Relaxed structures: amorphous Ge37Se42S21

A learned potential made each cell by melting and quenching, and DFT then relaxed it at 0 K.

A cell of the glass, with its volume free (37 Ge, 21 S and 42 Se atoms), relaxed in r2SCAN+rVV10:
100
Lattice="14.1713 0 0 0 14.1713 0 0 0 14.1713" pbc="T T T"
S 4.219 4.887 0.057
S 2.682 0.108 0.338
S 9.239 7.088 0.266
Se 5.797 8.418 0.411
S 0.952 6.484 0.497
Ge 4.243 1.976 0.712
Ge 3.829 12.443 0.861
S 2.76 10.492 1.172
Se 1.115 3.206 1.484
Ge 2.494 5.161 1.484
Se 11.573 10.503 1.5
S 8.077 10.416 1.825
Se 6.243 0.998 1.89
S 0.215 12.929 2.161
Ge 9.819 8.858 2.276
Ge 8.607 3.507 2.431
Ge 13.563 9.173 2.38
Se 12.149 2.051 2.475
Ge 1.815 0.185 2.84
S 6.7 4.841 2.759
Se 10.085 5.417 3.121
S 4.176 12.881 3.059
Ge 3.444 10.758 3.318
Se 2.945 6.225 3.57
Ge 0.001 11.261 3.687
Ge 11.797 4.024 3.778
S 13.752 5.128 3.848
Se 5.072 9.181 3.944
Ge 7.2 10.28 3.853
Se 4.007 2.532 4.218
S 12.209 8.521 4.213
Ge 6.144 3.67 4.492
Se 7.35 12.569 4.545
Ge 12.215 1.156 4.677
Se 10.992 13.332 4.827
S 1.93 10.896 4.891
Se 7.895 2.12 4.986
Se 8.561 8.702 5.054
Ge 13.16 6.778 5.193
Ge 3.38 4.553 5.273
Se 0.139 0.479 5.611
Ge 13.145 12.534 5.568
S 11.484 2.966 5.748
Se 1.021 7.819 6.069
Se 5.48 5.123 6.271
Ge 7.089 12.235 6.864
Se 1.776 4.176 6.996
Se 11.779 6.298 7.033
Ge 7.963 9.449 7.239
Ge 11.669 10.07 7.249
S 5.926 10.34 7.177
Ge 7.82 2.25 7.332
S 13.103 11.826 7.692
Ge 1.753 6.395 7.849
Se 9.112 11.412 7.93
Se 3.68 12.845 7.946
Se 9.529 0.703 7.969
Ge 13.163 8.1 8.002
Se 5.624 1.877 8.203
Se 8.765 4.219 8.27
S 3.797 7.143 8.389
Ge 5.837 13.725 8.394
S 8.203 7.672 8.545
Ge 10.159 2.589 9.262
Se 12.343 3.517 9.442
Se 0.267 6.785 9.639
S 1.796 10.111 9.61
Se 11.546 9.447 9.785
Ge 3.519 11.508 9.907
Se 0.292 0.317 10.117
Ge 3.307 8.51 10.119
Ge 9.531 8.306 10.236
Se 6.9 12.951 10.408
Se 5.158 9.922 10.538
Se 10.868 13.057 10.666
Se 9.964 6.105 11.011
Ge 13.517 2.275 11.076
S 9.27 2.442 11.309
S 3.18 13.065 11.514
Ge 13.068 13.281 11.602
S 6.392 6.377 11.83
Se 1.012 3.749 11.879
Se 8.434 9.659 11.862
Ge 10.201 0.625 12.117
Se 2.604 7.347 12.05
Ge 5.297 13.495 12.057
Se 5.521 1.696 12.53
Se 13.931 11.481 12.713
Se 12.47 1.136 13.001
Se 12.801 8.106 13.006
Ge 11.044 6.61 13.079
Ge 7.528 7.847 13.094
Ge 11.627 10.361 13.085
Ge 4.643 6.855 13.182
Se 8.888 13.932 13.841
Se 11.821 4.48 13.934
Se 5.862 12.102 13.871
Ge 0.042 4.565 13.954
Ge 7.41 1.637 14.139
Se 8.342 3.76 14.07

A cell of the glass, with its volume free (37 Ge, 21 S and 42 Se atoms), relaxed in r2SCAN+rVV10:
100
Lattice="14.3462 0 0 0 14.3462 0 0 0 14.3462" pbc="T T T"
Ge 3.174 9.296 0.047
S 10.399 14.309 0.006
Se 2.457 0.397 0.161
S 5.436 6.002 0.255
Ge 6.674 7.93 0.292
Se 12.75 2.561 0.719
S 13.438 13.217 1.148
Se 5.376 12.399 1.242
Ge 11.654 5.546 1.442
Ge 0.673 8.027 1.542
S 10.815 7.861 1.896
S 13.646 9.65 1.922
Ge 1.107 13.799 1.907
Ge 5.943 5.153 2.241
Se 8.434 5.255 2.187
Se 2.919 8.454 2.248
Ge 12.851 0.729 2.259
S 5.752 3.004 2.292
Ge 3.45 2.383 2.408
Se 13.961 6.166 2.548
Se 7.092 9.019 2.557
S 1.958 12.052 2.923
Ge 8.945 7.563 3.085
Se 8.964 1.523 3.2
Ge 4.054 12.763 3.215
Se 10.116 12.372 3.297
S 0.441 1.043 3.355
S 11.573 4.503 3.616
Ge 12.61 8.237 3.585
Ge 10.904 0.217 3.734
Ge 9.514 3.742 3.826
Se 2.369 4.256 3.832
Se 4.337 0.58 4.054
Se 5.46 6.518 4.131
Se 4.824 10.925 4.457
Ge 7.645 9.609 5.031
Se 0.985 8.162 5.146
Ge 4.024 4.993 5.25
S 9.312 7.982 5.209
S 13.501 11.418 5.181
Ge 8.844 11.779 5.253
S 11.754 0.384 5.815
S 5.159 3.137 5.808
Se 7.222 13.42 5.912
Se 9.188 4.138 6.098
Se 2.145 14.182 6.385
Se 0.439 3.928 6.48
Ge 12.167 12.635 6.54
Ge 0.044 9.866 6.579
Ge 1.061 6.252 6.7
Ge 5.265 11.818 6.723
Ge 6.914 3.993 6.855
Se 3.373 6.231 7.219
Se 6.626 9.765 7.17
Se 6.608 6.278 7.345
Se 10.203 11.561 7.254
Se 12.622 8.903 7.833
Se 1.859 10.689 7.888
Ge 1.042 12.937 8.031
Ge 3.038 1.427 8.102
Ge 7.963 13.656 8.354
Ge 13.886 7.024 8.464
S 13.192 12.795 8.517
Se 5.594 0.645 8.684
S 12.922 1.672 8.744
Ge 13.825 3.724 8.675
Ge 6.804 2.652 8.895
Se 9.169 2.292 9.049
Se 12.232 5.439 9.002
Ge 6.926 5.929 9.65
Se 6.967 11.785 9.688
Se 1.838 14.147 9.996
Se 1.194 7.084 10.193
Se 9.208 5.761 10.276
Se 10.006 9.671 10.374
Ge 14.281 1.278 10.476
Se 5.761 4.046 10.504
Se 6.429 8.07 10.488
Se 0.85 3.45 10.658
S 10.301 13.458 10.846
Ge 9.384 1.167 11.117
Ge 8.67 7.867 11.236
S 13.749 10.163 11.301
Ge 6.759 13 11.709
Ge 14.275 8.096 11.872
S 4.521 13.046 11.925
S 10.817 2.65 12.001
Ge 11.674 9.627 12.036
S 13.574 0.118 12.248
Se 7.302 0.953 12.185
Se 12.176 7.369 12.699
Ge 9.99 12.626 12.922
Ge 11.917 1.246 13.305
Se 5.208 9.339 13.296
Se 7.88 11.687 13.354
Se 1.538 7.519 13.63
Se 8.862 7.779 13.562
S 11.399 11.079 13.698
Se 1.988 11.178 13.672
Ge 3.731 12.805 13.991

A cell of the glass, with its volume free (37 Ge, 21 S and 42 Se atoms), relaxed in r2SCAN+rVV10:
100
Lattice="14.1624 0 0 0 14.1624 0 0 0 14.1624" pbc="T T T"
Se 9.942 9.735 0.019
Ge 2.938 7.317 0.084
Ge 9.111 4.615 0.235
Se 0.033 9.994 0.274
S 1.232 13.302 0.779
S 1.888 2.604 0.911
Ge 7.815 9.799 1.129
Ge 6.765 1.476 1.321
Ge 2.054 9.267 1.269
Ge 1.925 4.785 1.455
S 7.006 7.754 1.581
Se 4.006 5.902 1.667
Ge 13.468 13.903 1.915
Ge 3.66 0.572 2.081
Se 9.341 0.751 2.155
S 12.139 3.479 2.275
Se 3.853 10.532 2.256
Se 8.514 4.447 2.501
Se 11.9 12.289 2.46
Se 5.994 13.495 2.644
Se 5.067 2.629 2.974
Ge 10.151 2.785 2.954
S 1.081 8.659 3.228
S 0.866 4.521 3.366
Se 7.88 10.624 3.351
S 0.095 0.839 3.66
Ge 7.267 8.353 3.742
Ge 13.056 2.719 4.236
Ge 2.727 9.837 4.232
Ge 5.698 0.844 4.476
S 9.055 7.227 4.481
Ge 9.515 0.06 4.672
Se 12.531 6.219 4.693
Ge 0.862 6.394 4.884
Se 5.148 5.383 4.988
S 10.671 2.226 5.067
Se 12.001 9.854 5.148
S 1.694 11.548 5.22
Ge 5.554 7.646 5.375
Se 3.504 0.652 5.465
Se 7.502 1.237 5.849
S 3.606 8.645 5.893
Se 5.537 11.628 6.332
Ge 3.374 12.603 6.307
Se 12.033 13.493 6.307
Se 1.812 4.093 6.354
Ge 12.108 7.808 6.361
Ge 8.543 6.829 6.616
Ge 13.939 2.653 6.794
Ge 6.095 3.943 6.787
Ge 11.271 11.292 6.85
S 8.262 4.694 7.106
Se 8.882 11.194 7.086
S 6.769 8.055 7.219
Se 14.063 7.91 7.757
Se 12.342 4.293 7.926
Se 10.369 7.557 7.958
Ge 2.655 4.289 8.528
Se 2.859 12.538 8.644
Ge 5.007 11.548 8.669
Ge 11.93 13.564 8.698
Se 4.833 5.394 8.827
Se 12.324 11.214 8.976
S 3.435 2.242 9.11
Ge 13.579 6.002 9.1
Ge 8.654 12.102 9.286
Se 9.771 0.028 9.52
S 13.308 0.892 9.547
Se 5.016 9.327 9.533
Ge 11.565 2.545 9.841
Se 6.486 12.961 9.845
Se 1.342 5.236 10.231
Ge 4.883 3.451 10.296
Se 9.529 5.083 10.33
Se 6.921 2.302 10.399
S 9.122 10.422 10.707
S 12.505 6.964 10.829
S 1.388 9.018 10.977
Ge 3.556 9.44 11.376
Se 13.861 12.38 11.476
Se 1.583 1.254 11.624
S 12.656 3.435 11.676
Ge 8.144 3.811 11.767
Ge 11.412 5.253 11.784
Se 3.952 4.21 12.336
Ge 1.014 10.69 12.416
Se 4.566 7.673 12.579
Ge 8.767 11.273 12.738
Se 3.276 11.396 12.701
Ge 0.298 14.071 13.065
Ge 3.069 2.185 13.204
S 9.535 13.258 13.241
S 9.334 2.657 13.276
Se 7.126 5.324 13.284
Se 6.586 11.028 13.684
Se 4.621 0.542 13.848
Se 0.919 6.08 13.905
Se 11.04 5.95 14.028
Se 12.461 0.747 14.097
Ge 11.531 12.247 14.051

A cell of the glass, with its volume free (37 Ge, 21 S and 42 Se atoms), relaxed in r2SCAN+rVV10:
100
Lattice="14.2041 0 0 0 14.2041 0 0 0 14.2041" pbc="T T T"
Ge 2.071 7.588 0.347
Se 6.786 13.794 0.258
Se 1.002 11.212 0.42
Se 12.336 6.051 0.672
S 8.748 4.79 0.753
Ge 6.847 9.662 0.818
S 6.44 7.53 1.341
S 4.965 10.716 1.456
Se 8.829 10.527 1.705
Se 3.031 14.187 1.699
Ge 2.994 4.576 1.937
Se 13.346 0.268 1.99
S 9.943 13.953 2.039
Se 4.871 3.112 2.145
Ge 8.064 12.776 2.073
Ge 8.093 6.303 2.276
Ge 11.896 12.522 2.489
Se 1.047 3.32 2.637
Ge 11.699 5.531 2.886
S 10.031 7.343 2.971
S 3.662 6.046 3.524
Se 10.944 3.449 3.555
Ge 1.403 0.071 3.694
Se 1.51 11.705 3.793
Ge 5.217 4.479 4.04
Se 7.187 1.461 4.132
Se 13.423 6.444 4.222
S 11.422 9.84 4.164
Se 7.417 5.331 4.299
Ge 7.063 13.266 4.277
Se 4.991 12.213 4.481
Ge 0.471 4.448 4.602
Ge 10.123 0.508 4.715
Se 12.337 13.231 5.041
S 3.057 1.132 5.062
Ge 9.962 8.437 5.083
S 7.863 9.105 5.296
Se 2.792 9.019 5.825
Se 8.78 12.917 5.83
S 13.589 2.887 5.878
Ge 1.514 11.016 5.987
Ge 12.048 11.045 5.964
Ge 11.362 3.955 6.085
Ge 3.985 13.669 6.087
Se 1.986 5.153 6.25
Se 5.114 3.728 6.312
Ge 6.653 1.892 6.439
S 10.895 7.166 6.641
S 10.594 1.82 6.873
S 13.834 10.323 7.052
Ge 7.049 8.715 7.385
Se 5.301 7.104 7.527
S 10.437 10.711 7.516
Se 2.481 12.514 7.549
Se 5.55 0.216 7.689
Ge 0.482 3.983 7.689
Ge 4.083 9.143 7.767
S 5.842 10.549 7.754
Ge 8.637 2.149 7.973
Ge 10.577 8.631 8.323
S 13.239 5.224 8.732
Se 8.704 4.307 8.831
S 1.379 2.761 9.23
Se 8.445 8.153 9.195
Se 11.217 13.681 9.18
Se 2.884 9.853 9.718
Ge 9.023 0.364 9.76
Se 2.667 5.887 10.124
Se 12.087 7.99 10.069
S 5.383 3.158 10.248
Se 7.394 12.952 10.334
S 12.591 2.16 10.432
Ge 4.823 5.174 10.591
Ge 14.073 4.004 10.7
Se 13.89 11.404 10.668
S 10.008 10.802 10.94
Ge 11.728 12.349 11.048
Ge 7.6 4.048 11.132
Ge 2.809 8.032 11.21
Se 6.428 6.494 11.403
Se 10.561 5.081 11.552
Se 9.065 1.514 11.851
Ge 11.106 2.77 11.886
Ge 10.939 9.003 11.905
Se 0.617 7.936 12.272
Se 3.684 12.818 12.398
Ge 8.48 12.311 12.511
Se 0.692 0.563 12.615
Se 6.667 10.398 12.65
Ge 14.165 10.269 12.738
Se 9.144 7.924 13.037
Se 3.943 8.511 13.169
Se 11.335 13.088 13.254
Ge 10.256 5.912 13.725
Se 12.18 9.576 13.799
Ge 12.914 0.548 13.901
Ge 5.299 12.033 13.875
Ge 1.979 13.337 14.026
Se 11.885 2.651 14.094
S 2.619 5.315 14.108

A cell of the glass, with its volume free (37 Ge, 21 S and 42 Se atoms), relaxed in r2SCAN+rVV10:
100
Lattice="14.1568 0 0 0 14.1568 0 0 0 14.1568" pbc="T T T"
Se 1.016 9.727 0.172
Se 4.579 9.167 0.29
Ge 8.829 4.718 0.492
Ge 13.399 8.196 0.549
Se 2.511 4.587 0.555
Se 6.837 12.218 0.589
Ge 2.512 13.926 0.652
Se 11.392 9.444 0.876
Se 4.515 1.193 1.173
Ge 12.55 5.396 1.376
Se 13.316 3.249 1.602
Se 7.546 3.211 1.695
Se 10.295 5.926 2.263
Ge 5.608 4.657 2.395
Se 13.853 7.036 2.552
S 3.639 11.913 2.663
Ge 5.88 11.9 2.729
Se 13.222 13.532 2.767
Ge 11.681 2.127 3.187
Se 7.036 6.679 3.156
S 9.718 11.737 3.166
S 1.972 1.438 3.267
Se 6.934 9.868 3.325
S 3.673 8.23 3.742
S 6.581 13.739 3.827
S 0.772 10.311 4.014
S 5.237 3.232 4.234
Ge 10.635 4.304 4.186
Ge 2.985 10.321 4.155
Ge 11.429 12.792 4.174
Ge 0.251 0.606 4.48
Ge 3.093 2.895 4.641
Se 1.941 5.034 4.579
Ge 8.456 12.865 4.652
Ge 5.446 8.938 4.948
S 12.993 2.12 5.21
Ge 8.005 6.475 5.234
Se 10.113 0.295 5.288
Se 8.608 4.192 5.499
S 9.913 7.723 5.637
S 12.013 11.215 5.656
Ge 0.049 11.381 5.854
Ge 11.4 5.937 6.026
Se 13.637 7.248 6.028
Se 4.258 10.685 6.108
S 0.956 13.388 6.147
Se 3.138 1.469 6.515
Se 7.897 11.603 6.612
Se 7.16 1.398 6.722
Ge 1.353 5.753 6.739
Se 6.436 7.601 6.66
S 2.819 7.111 7.779
Ge 7.1 13.47 7.845
Se 0.743 10.356 7.903
Ge 13.316 8.601 8.094
S 10.947 1.769 8.232
Ge 3.028 3.053 8.224
Se 0.827 4.027 8.247
Se 4.983 4.397 8.157
Ge 9.69 7.651 8.217
Se 11.035 5.537 8.298
S 11.29 9.364 8.276
S 4.982 13.079 8.536
Ge 6.343 2.497 8.682
S 12.02 12.578 9.38
Se 0.182 1.201 9.618
Ge 12.085 0.624 9.756
Ge 9.387 1.62 9.836
Ge 5.036 0.725 9.87
Se 8.047 3.544 9.94
Ge 1.979 7.128 9.881
Se 13.79 7.123 9.865
Se 8.31 13.66 9.88
S 3.107 1.853 10.095
Se 6.374 6.64 10.547
Se 3.03 9.021 10.857
Se 2.371 12.429 10.919
S 2.259 5.267 11.101
Ge 0.907 0.008 11.518
Ge 12.105 12.017 11.509
Se 9.904 7.804 11.614
S 12.842 9.92 11.579
Se 6.999 10.318 11.6
Se 10.848 1.299 11.685
S 5.492 0.204 11.982
Ge 7.593 8.06 12.019
Se 5.634 3.409 12.413
S 10.082 11.714 12.427
Ge 5.485 5.756 12.571
Ge 10.931 9.668 12.714
Ge 3.844 12.946 12.749
Se 10.085 4.113 12.939
Ge 3.082 6.109 13.007
Se 13.317 13.455 12.965
Se 1.639 1.631 13.19
Ge 2.69 8.521 13.177
Ge 5.389 11.036 13.244
Se 12.877 6.318 13.341
Ge 3.803 2.762 13.784
Se 7.088 6.835 14.101

A cell of the glass, with its volume free (37 Ge, 21 S and 42 Se atoms), relaxed in r2SCAN+rVV10:
100
Lattice="14.127 0 0 0 14.127 0 0 0 14.127" pbc="T T T"
Ge 6.048 10.949 0.01
Ge 8.02 8.61 0.089
S 5.743 8.758 0.21
Ge 12.964 0.7 0.302
Se 1.567 10.017 0.255
Se 0.546 2.35 0.352
Ge 6.273 3.547 0.429
S 8.267 10.847 0.607
S 5.586 5.586 0.852
S 1.153 6.094 0.999
Se 13.892 12.837 1.182
Ge 6.04 0.178 1.267
S 4.826 2.055 1.292
S 11.239 1.316 1.513
Se 8.464 3.622 1.539
Ge 13.077 6.146 1.523
Se 4.747 12.317 1.482
Ge 9.751 13.65 1.537
Ge 1.114 8.196 1.773
Se 8.882 7.56 1.954
Ge 0.156 2.88 2.635
Ge 7.223 5.829 2.563
Se 13.086 8.239 2.718
Se 12.519 4.398 3.027
Se 11.014 12.072 2.999
S 2.862 8.355 3.147
Se 7.319 0.273 3.282
Se 2.281 3.434 3.545
Ge 8.091 2.493 3.665
Se 13.727 1.001 3.983
Se 3.166 13.687 4.228
Se 0.245 10.845 4.326
S 7.204 11.179 4.423
S 10.052 1.845 4.467
Ge 9.471 11.217 4.498
Ge 1.813 1.446 4.753
Ge 1.75 9.105 4.947
S 10.342 9.228 5.007
Se 6.575 3.599 5.116
Se 7.144 7.628 5.379
Ge 1.889 12.131 5.476
Se 10.116 5.35 5.659
Ge 7.823 5.442 6.09
Se 3.347 10.38 6.141
Se 0.66 7.367 6.182
Ge 10.446 3.069 6.332
Se 6.233 0.158 6.455
Ge 7.122 12.071 6.494
Se 9.552 12.207 6.789
Se 2.396 2.197 6.919
Se 4.122 6.407 6.912
Se 12.649 2.814 7.029
Ge 10.429 9.829 7.145
S 0.575 13.03 7.066
Ge 7.158 8.539 7.625
Se 12.526 10.337 7.826
Ge 2.187 7.229 8.007
Se 9.234 2.093 8.075
Se 6.153 10.646 8.091
Ge 1.923 0.262 8.213
S 7.417 5.109 8.245
Ge 5.842 6.678 8.542
S 9.246 8.549 8.511
Ge 5.351 0.436 8.668
S 3.671 13.086 8.798
Se 12.45 6.963 9.018
Se 11.874 13.569 8.969
Ge 11.521 1.907 9.054
Se 4.664 2.681 9.145
S 1.695 5.378 9.302
Se 2.478 9.074 9.413
Ge 12.948 9.162 10.048
Se 7.195 14.05 10.038
Se 0.893 1.215 10.132
Ge 11.128 4.229 10.082
Ge 13.919 6.029 10.556
Ge 13.397 13.697 10.744
Se 5.549 6.184 10.799
Ge 3.187 6.004 11.153
S 13.253 4.066 11.335
Se 9.585 11.724 11.252
Ge 10.625 9.542 11.404
Ge 4.579 2.568 11.545
S 0.329 11.835 11.516
Ge 2.483 8.312 11.793
Se 5.479 11.293 11.898
Se 9.714 4.247 12
Ge 5.93 13.604 11.978
S 0.278 7.546 12.082
Se 8.835 7.98 12.105
S 3.967 0.498 12.174
Se 11.927 0.527 12.325
Se 6.759 3.121 12.279
Se 2.921 4.002 12.456
Ge 11.706 4.02 13.404
Ge 10.191 12.082 13.52
Ge 13.776 11.229 13.588
S 7.416 14.034 13.641
Se 11.685 9.992 13.749
S 11.673 6.286 13.985
